Relaxed structures: amorphous Al53Mg47 oxynitride with 7% N

A learned potential made each cell by melting and quenching, and DFT then relaxed it at 0 K.

A cell of the glass, with its volume free (Al24Mg21N4O51), relaxed in r2SCAN+rVV10:
100
Lattice="10.4797 0 0 0 10.4797 0 0 0 10.4797" pbc="T T T"
O 0.5 4.767 0.068
O 5.449 6.374 0.106
Al 5.9 4.591 0.315
O 5.849 10.084 0.338
Mg 9.536 0.553 0.361
O 7.58 4.46 0.624
Al 9.298 5.08 0.624
Mg 7.206 7.457 0.782
O 0.968 0.151 1.139
O 7.738 1.31 1.103
O 2.84 6.415 1.139
O 8.467 9.262 1.261
Mg 2.324 1.646 1.454
O 9.072 6.676 1.471
Al 7.051 10.256 1.648
O 4.879 4.684 1.801
Mg 7.913 3.02 1.927
Al 4.528 6.481 1.868
O 9.515 4.009 2.239
O 5.999 7.434 2.327
O 3.935 1.985 2.489
O 1.039 8.258 2.544
Mg 9.531 8.312 2.535
Al 1.837 6.689 2.565
Al 1.127 10.145 2.857
Al 4.843 3.373 2.982
O 1.46 1.778 3.252
O 6.545 3.171 3.266
Mg 9.154 5.669 3.315
Mg 0.527 3.514 3.418
O 3.449 6.861 3.435
O 6.64 9.912 3.384
O 0.838 5.56 3.486
O 2.749 10.106 3.567
Al 6.711 8.12 3.789
Al 3.176 1.273 4.006
O 10.198 10.051 3.961
N 8.577 7.662 4.216
O 4.123 3.925 4.495
Mg 2.822 8.469 4.47
Al 6.509 0.489 4.877
O 4.909 1.246 4.878
O 7.894 1.611 4.928
Al 7.229 3.298 4.882
Mg 4.325 5.85 4.919
N 8.181 4.871 5.042
Al 9.909 8.671 5.148
N 5.916 7.166 5.211
Mg 9.736 1.123 5.253
O 0.006 3.2 5.324
Mg 1.057 6.065 5.352
Al 7.681 6.583 5.522
O 1.079 8.015 5.481
O 2.786 1.695 5.809
Al 4.428 2.776 5.856
O 2.784 5.838 6.133
O 3.754 8.859 6.131
O 6.099 3.21 6.212
O 6.523 9.829 6.223
Al 9.431 4.336 6.26
Al 5.442 8.464 6.43
O 9.498 9.69 6.514
Mg 1.344 2.675 6.644
O 10.385 5.682 6.802
Mg 3.385 0.131 6.97
O 8.11 7.423 6.985
Mg 2.367 7.845 7.176
O 10.465 1.412 7.276
O 3.856 3.463 7.439
O 8.601 3.528 7.612
Al 2.886 4.91 7.624
Al 0.172 10.187 7.724
Mg 7.843 9.479 7.765
Mg 6.634 3.768 7.943
O 1.841 9.738 7.871
O 1.407 3.988 8.159
Al 9.137 2.035 8.335
O 6.347 5.671 8.257
O 5.293 8.348 8.278
Al 7.813 6.656 8.48
O 4.45 0.584 8.636
O 7.818 0.924 8.554
Mg 0.31 5.734 8.73
N 3.277 6.333 8.654
Al 5.037 6.674 8.869
Mg 3.951 2.418 9.106
O 10.053 9.832 9.328
O 9.031 5.929 9.444
O 7.665 8.113 9.45
O 0.917 7.536 9.631
Al 4.729 9.575 9.553
O 5.669 3.173 9.717
O 10.028 2.255 9.837
Al 0.98 3.291 9.792
Mg 6.526 1.313 9.925
Mg 1.505 9.595 9.955
Al 2.554 7.153 10.085
Mg 9.534 8.032 10.138
O 2.42 2.446 10.232
O 3.305 8.783 10.207

A cell of the glass, with its volume free (Al24Mg21N4O51), relaxed in r2SCAN+rVV10:
100
Lattice="10.5059 0 0 0 10.5059 0 0 0 10.5059" pbc="T T T"
O 2.211 2.104 0.02
O 3.894 7.992 0.038
Al 2.18 8.575 0.025
Al 1.107 0.683 0.181
O 10.498 4.384 0.224
Mg 10.163 6.448 0.184
Mg 4.158 6.001 0.301
O 6.608 9.536 0.44
Mg 8.701 2.444 0.591
O 7.925 6.981 0.709
Mg 1.823 3.969 0.777
O 10.133 1.163 0.991
O 8.008 4.198 1.244
O 1.561 9.751 1.222
O 5.228 2.962 1.256
Al 7.463 8.506 1.528
Mg 4.652 9.117 1.539
O 4.555 0.565 1.571
Al 6.241 1.407 1.671
O 3.07 5.047 1.763
Al 7.315 5.671 1.889
O 0.247 6.308 2.081
Mg 9.895 4.521 2.197
N 5.547 5.709 2.229
O 7.987 1.427 2.273
Al 4.551 4.2 2.338
O 8.918 9.115 2.288
Al 9.417 0.305 2.356
O 1.138 3.46 2.674
O 3.469 7.936 2.74
O 6.224 8.311 2.799
Mg 1.999 6.635 2.976
Al 4.173 1.332 3.24
Al 4.931 7.108 3.201
Mg 9.796 7.543 3.154
Mg 1.664 9.716 3.259
O 8.222 6.23 3.407
O 5.95 1.279 3.472
N 3.948 3.121 3.729
O 9.208 3.282 3.745
N 0.023 0.581 3.786
Al 0.247 2.374 3.751
Al 7.657 2.236 3.905
O 3.128 0.204 3.959
Al 2.324 3.881 3.997
O 0.864 8.092 4.186
O 6.739 3.581 4.638
O 2.562 5.538 4.559
Mg 7.183 7.51 4.624
Mg 8.224 4.814 4.884
O 8.029 0.96 5.043
O 5.102 6.906 5.005
O 1.236 3.006 5.141
Mg 6.258 0.249 5.213
Al 5.126 3.092 5.251
Al 9.618 0.354 5.387
Al 3.836 5.841 5.723
O 6.513 8.947 5.696
Mg 3.268 0.191 5.862
Al 0.556 8.418 5.91
O 9.464 9.222 6.006
N 5.007 1.49 6.069
O 8.151 6.752 6.191
O 4.519 4.361 6.322
O 9.531 4.489 6.279
Al 0.174 3.204 6.511
O 1.483 9.8 6.468
Al 5.206 8.052 6.595
O 10.001 1.559 6.711
O 0.528 6.968 6.946
O 4.105 9.324 6.941
Al 9.507 6.076 7.04
Mg 7.848 8.817 7.099
O 3.764 6.678 7.273
O 2.744 1.421 7.646
Al 4.571 1.503 7.776
Al 1.708 0.045 8.015
O 0.774 3.77 8.054
Mg 4.534 4.888 8.24
O 6.245 7.98 8.154
Al 9.351 1.166 8.332
Mg 1.977 6.448 8.338
O 8.054 10.466 8.401
Mg 2.479 3.101 8.745
O 9.132 5.763 8.791
O 4.624 2.897 8.899
Mg 4.387 9.018 8.856
O 0.329 0.51 9.034
O 5.119 0.349 9.053
O 8.919 2.701 9.097
Al 9.906 4.143 9.118
Mg 7.16 6.626 9.309
O 2.544 9.813 9.34
O 2.882 4.977 9.405
Al 6.775 0.141 9.595
O 5.787 5.356 9.653
O 1.137 7.37 9.879
Mg 6.232 3.546 10.163
Mg 4.127 1.632 10.483
O 6.93 1.651 10.497

A cell of the glass, with its volume free (Al24Mg22N4O52), relaxed in r2SCAN+rVV10:
102
Lattice="10.5317 0 0 0 10.5317 0 0 0 10.5317" pbc="T T T"
O 0.457 0.05 0.008
Mg 2.869 5.105 0.05
O 3.74 1.184 0.124
Al 2.807 8.138 0.101
Mg 7.915 7.428 0.273
Mg 8.044 10.512 0.631
N 1.269 7.355 0.694
O 9.526 2.31 0.93
O 5.966 2.683 1.067
Al 6.856 4.198 1.056
O 3.625 9.288 1.206
O 6.219 10.319 1.224
O 5.703 5.479 1.293
Mg 0.068 8.92 1.262
O 1.81 1.967 1.627
Al 0.117 1.058 1.691
Al 2.894 0.385 1.807
O 2.91 4.83 1.98
O 7.225 7.744 2.065
O 9.301 10.319 2.093
O 8.059 4.726 2.216
Mg 5.732 1.309 2.399
Mg 1.21 6.188 2.399
Mg 5.313 8.845 2.377
O 1.326 10.219 2.548
Al 1.963 3.455 2.588
Mg 9.405 3.403 2.794
Mg 4.558 5.682 2.813
Al 8.02 6.38 2.891
O 0.532 4.395 2.981
O 9.591 7.31 2.954
O 4.049 0.681 3.08
Mg 8.324 9.091 3.18
O 10.417 1.72 3.469
N 4.595 7.495 3.76
O 1.587 7.403 3.955
Al 0.535 0.193 4.074
O 6.348 1.834 4.229
O 4.972 4.364 4.194
O 2.478 3.046 4.276
O 6.698 9.413 4.276
Al 10.49 7.722 4.409
O 7.379 6.498 4.521
O 9.972 9.427 4.711
Mg 3.312 1.178 4.754
O 9.08 3.664 4.825
Al 3.138 7.436 4.849
Al 6.067 7.682 4.821
Mg 0.468 3.15 4.954
Al 6.357 0.338 5.189
Al 5.935 3.305 5.175
Al 3.48 4.196 5.166
O 1.577 0.654 5.416
O 2.948 5.771 5.573
O 10.032 6.716 5.748
Mg 8.26 5.265 5.792
Al 8.458 2.507 6.04
O 4.831 0.405 6.126
O 7.649 0.777 6.329
O 4.36 3.055 6.261
O 2.908 8.449 6.27
O 10.007 1.713 6.417
Mg 9.351 10.259 6.42
N 7.085 3.627 6.533
O 5.825 7.903 6.505
Mg 1.296 5.958 6.573
O 1.094 4.007 6.724
Al 1.061 1.176 7.102
Mg 4.482 9.116 7.226
Al 4.326 1.639 7.312
Al 9.579 7.302 7.383
O 8.306 6.107 7.628
O 2.745 1.218 7.736
O 8.761 8.866 7.69
Mg 1.768 8.684 7.775
O 0.43 10.164 7.809
Mg 6.914 8.058 8.048
Mg 6.974 0.664 8.217
Mg 5.982 3.866 8.163
N 0.631 7.098 8.181
Al 0.661 3.79 8.384
O 5.468 1.978 8.642
O 5.857 9.701 8.619
O 9.424 3.702 8.756
O 0.733 2.077 8.853
Al 8.444 5.142 9.097
O 2.972 9.274 9.21
Al 9.802 9.862 9.173
O 8.628 0.805 9.276
Mg 2.1 0.651 9.542
O 6.559 6.926 9.542
Al 9.667 2.197 9.723
O 4.475 4.23 9.657
O 1.253 4.815 9.651
O 7.068 4.322 9.804
Al 0.451 6.445 9.878
Al 5.327 5.922 10.186
O 3.829 6.775 10.222
Al 4.807 2.54 10.267
O 9.28 6.094 10.283
Mg 4.833 10.008 10.255
O 8.997 8.912 10.392

A cell of the glass, with its volume free (Al24Mg21N4O51), relaxed in r2SCAN+rVV10:
100
Lattice="10.3251 0 0 0 10.3251 0 0 0 10.3251" pbc="T T T"
O 9.63 9.768 0.143
O 1.213 4.69 0.445
O 8.665 4.673 0.375
O 9.388 2.021 0.489
Al 3.075 0.255 0.558
Mg 0.627 0.909 0.644
O 4.735 0.871 0.664
Al 2.613 3.671 0.749
O 0.559 7.485 0.79
Al 4.453 7.866 0.804
Al 7.926 3.09 0.939
O 6.144 4.01 0.937
O 2.335 2.015 1.275
O 2.941 6.968 1.288
Mg 8.635 0.362 1.58
O 1.892 9.865 1.642
O 7.083 1.562 1.686
Al 5.913 0.12 1.944
Mg 9.858 4.991 1.93
Al 1.685 8.166 1.918
O 3.634 4.339 2.043
Mg 7.743 7.612 1.976
O 5 8.801 2.157
Al 5.417 4.751 2.332
O 7.461 9.458 2.586
N 6.45 6.186 2.736
N 8.43 3.716 2.953
Mg 2.589 5.799 2.957
O 9.898 0.81 3.129
Mg 3.447 2.472 3.05
O 9.122 6.666 3.145
O 5.177 1.053 3.318
O 0.894 4.961 3.277
Mg 6.675 2.426 3.459
Mg 1.197 10.163 3.528
Al 7.892 5.392 3.727
N 1.438 8.072 3.696
Mg 5.35 7.476 3.849
Al 9.366 2.398 3.863
O 5.322 3.82 3.9
O 2.612 0.942 4.095
Mg 8.365 9.903 4.239
Al 10.277 7.229 4.431
O 3.794 6.271 4.466
Al 4.212 0.384 4.587
O 8 1.554 4.631
O 2.692 3.799 4.743
Al 1.017 4.488 4.944
Al 4.234 4.647 5.049
O 4.49 9.045 5.062
O 0.17 2.878 5.235
Mg 2.797 7.887 5.219
O 9.473 8.607 5.342
O 8.231 5.503 5.449
Mg 2.334 2.101 5.674
O 0.82 6.127 5.706
O 4.299 1.581 5.833
O 6.104 7.118 5.779
O 7.062 9.909 5.893
Al 7.666 1.201 6.295
Al 5.82 8.754 6.263
O 4.506 4.246 6.748
Al 7.4 6.34 6.716
O 6.819 2.655 6.782
O 1.41 0.9 6.89
Al 0.067 2.211 7.047
Al 5.095 2.58 6.958
Al 9.008 9.196 6.981
O 2.441 8.503 7.126
N 9.069 0.751 7.324
O 1.701 3.305 7.422
Mg 1.007 7.009 7.471
O 7.89 7.9 7.643
O 9.401 3.445 7.869
O 5.4 8.813 7.929
Al 1.487 9.822 7.909
Al 7.674 3.591 8.052
Mg 3.085 4.608 8.05
O 7.145 5.266 8.13
O 0.058 8.756 8.13
O 4.666 1.686 8.384
Mg 2.709 2.019 8.518
Mg 3.827 7.836 8.457
O 2.631 6.339 8.74
O 0.066 6.384 9.035
Mg 5.182 0.011 9.174
Al 6.85 8.238 9.169
Mg 8.429 0.9 9.341
O 1.954 0.472 9.406
O 7.222 2.619 9.443
Mg 10.026 4.479 9.369
O 3.519 3.553 9.617
O 6.957 9.904 9.745
Al 9.717 8.061 9.845
O 5.539 7.119 9.944
O 3.707 9.054 10.025
Mg 5.323 2.63 10.106
Mg 7.022 5.635 10.191
Al 1.545 6.332 10.157
O 8.071 7.467 10.312

A cell of the glass, with its volume free (Al23Mg21N3O51), relaxed in r2SCAN+rVV10:
98
Lattice="10.3288 0 0 0 10.3288 0 0 0 10.3288" pbc="T T T"
O 5.468 0.553 0.077
Mg 1.467 2.86 0.326
Al 4.407 9.412 0.303
O 7.597 2.17 0.572
O 8.155 4.507 0.602
Al 7.281 8.129 0.638
O 5.701 4.589 0.897
O 5.577 8.285 0.882
Al 7.052 0.564 1.008
Mg 4.116 1.741 1.077
Al 6.87 3.489 1.63
Al 1.47 5.531 1.63
O 0.645 3.975 1.689
O 3.467 10.07 1.664
O 2.061 7.316 1.811
O 2.349 1.972 1.891
O 0.282 10.063 1.872
Mg 9.262 4.726 2.114
O 8.139 7.837 2.094
Mg 10.183 8.052 2.089
Al 1.817 0.397 2.52
O 5.488 2.476 2.484
O 0.037 6.182 2.738
N 7.346 0.199 2.789
O 2.861 5.052 2.827
O 7.868 3.838 3.127
Mg 1.625 3.2 3.257
Al 2.794 6.777 3.312
Mg 9.445 0.355 3.437
Mg 4.173 9.368 3.353
Al 7.651 8.769 3.529
Mg 4.349 3.891 3.605
Al 6.153 1.258 3.685
O 4.255 7.475 3.791
O 0.621 1.561 3.883
O 2.312 9.818 4.016
N 9.29 8.77 4.436
O 4.944 0.342 4.547
Al 0.244 6.02 4.492
O 5.715 5.051 4.64
Al 7.136 4.009 4.691
O 0.677 4.322 4.674
O 1.692 7.073 4.733
O 3.149 2.828 4.783
N 6.626 8.117 4.921
O 6.46 2.408 5.004
Al 5.373 6.808 4.985
Mg 9.865 2.694 5.141
Al 1.969 8.733 5.376
Mg 1.908 1.149 5.472
O 9.195 6.076 5.515
O 8.812 0.973 5.605
Al 8.172 7.52 5.766
Mg 4.709 1.852 6.017
O 8.28 3.645 6.049
Mg 1.951 3.788 6.033
Al 9.513 9.693 6.006
Mg 5.464 9.489 6.118
O 0.918 9.793 6.349
O 3.34 9.003 6.455
Al 7.58 1.861 6.567
O 4.599 6.668 6.575
O 0.676 2.372 6.659
O 7.267 6.229 6.878
O 6.259 0.777 6.964
Al 8.631 5.09 7.13
O 3.12 1.388 7.249
Mg 5.512 5.047 7.24
O 8.75 8.553 7.191
O 4.98 3.268 7.353
Al 3.796 7.85 7.737
O 2.438 4.243 7.805
O 10.088 5.66 8.049
Mg 2.227 10.131 7.995
O 5.424 8.81 8.057
O 8.465 1.817 8.193
Al 10.296 1.879 8.175
Al 3.514 2.847 8.178
O 2.229 7.057 8.169
Mg 6.418 7.272 8.219
O 7.624 4.347 8.546
Al 1.476 5.51 8.506
Mg 6.521 0.032 8.696
Mg 9.393 7.401 8.755
O 0.714 0.542 9.016
O 5.317 5.834 9.041
O 3.238 9.002 9.382
O 10.258 3.085 9.469
Al 8.481 3.164 9.611
O 7.64 6.956 9.709
O 3.422 2.925 9.936
Al 6.838 5.304 9.938
Mg 1.967 7.688 10.143
Mg 4.048 4.862 10.204
O 7.883 9.726 10.249
O 2.047 5.49 10.251
O 0.053 8.026 10.278
Mg 9.989 9.93 10.32

A cell of the glass, with its volume free (Al24Mg21N4O51), relaxed in r2SCAN+rVV10:
100
Lattice="10.3793 0 0 0 10.3793 0 0 0 10.3793" pbc="T T T"
N 8.428 8.209 0.222
Al 9.883 9.383 0.221
O 9.07 5.104 0.305
O 1.465 5.994 0.351
Mg 2.885 2.005 0.612
Al 7.337 4.627 0.57
O 5.587 9.578 0.638
Al 6.535 7.858 0.899
Al 6.147 0.919 0.969
Mg 0.504 4.363 0.988
Al 8.897 6.663 1.073
O 4.697 1.886 1.273
O 4.782 7.27 1.383
O 2.588 9.147 1.38
O 7.156 6.181 1.499
O 9.331 2.216 1.608
O 6.791 3.521 1.712
Mg 1.367 7.343 1.726
Al 4.28 8.919 1.752
O 0.063 9.377 1.932
O 1.776 1.272 1.958
O 3.934 4.394 2.309
Al 5.201 3.212 2.357
O 6.925 0.744 2.509
Al 4.087 6.123 2.55
O 9.815 6.888 2.525
Al 0.415 2.214 2.636
O 7.075 8.274 2.707
Al 1.405 10.154 2.824
Mg 7.796 2.459 3.042
N 0.736 3.931 2.959
Mg 9.003 8.706 3.04
O 2.55 6.66 3.139
O 4.761 9.402 3.312
Al 6.984 6.606 3.506
Mg 9.865 5.252 3.72
Al 6.513 9.871 3.695
Mg 2.547 4.091 3.801
O 5.284 6.167 3.848
O 0.359 0.928 3.893
O 5.877 2.989 3.988
O 7.934 5.247 4.134
O 1.826 9.193 4.368
O 8.214 9.825 4.439
O 3.282 2.397 4.705
O 8.585 2.226 4.848
Al 9.372 0.626 4.961
Mg 2.01 7.013 4.984
Mg 3.851 9.578 5.011
Al 4.944 2.047 5.132
O 5.606 0.367 5.172
O 7.014 7.399 5.247
O 0.027 6.034 5.433
Mg 6.644 4.194 5.489
Al 5.371 6.828 5.511
O 2.517 5.052 5.686
Mg 1.761 1.89 5.854
O 4.026 7.83 5.897
Mg 8.497 6.267 6.032
Al 1.318 9.507 6.141
O 0.335 3.179 6.39
Al 0.911 4.853 6.408
O 2.783 0.11 6.495
N 10.273 0.189 6.511
Al 8.976 2.846 6.468
O 5.465 2.858 6.632
O 5.475 5.505 6.626
Mg 6.594 0.273 6.817
O 8.206 4.376 6.774
O 1.481 7.908 6.842
Mg 3.842 4.127 6.909
O 8.008 1.584 7.346
O 2.706 2.529 7.587
Mg 3.212 7.306 7.606
Al 9.096 0.236 7.932
Al 3.441 0.959 7.94
O 7.688 9.433 7.932
O 8.836 6.791 8.001
O 0.862 5.323 8.129
O 5.156 0.605 8.166
Mg 0.362 7.238 8.3
Mg 6.521 2.533 8.428
O 3.583 5.478 8.54
Mg 8.925 4.813 8.62
Mg 5.547 5.748 8.598
Mg 0.959 2.206 8.83
Al 7.867 7.959 8.846
O 3.533 8.563 9.007
O 9.532 3.048 9.116
Mg 5.3 9.259 9.075
O 6.751 4.419 9.321
O 6.225 7.476 9.34
Al 2.117 5.038 9.425
O 2.548 0.671 9.479
N 9.838 0.468 9.573
O 0.802 8.473 9.779
Al 2.314 9.345 9.943
O 7.162 1.582 10.097
O 1.854 3.434 10.142
Al 8.921 1.86 10.287
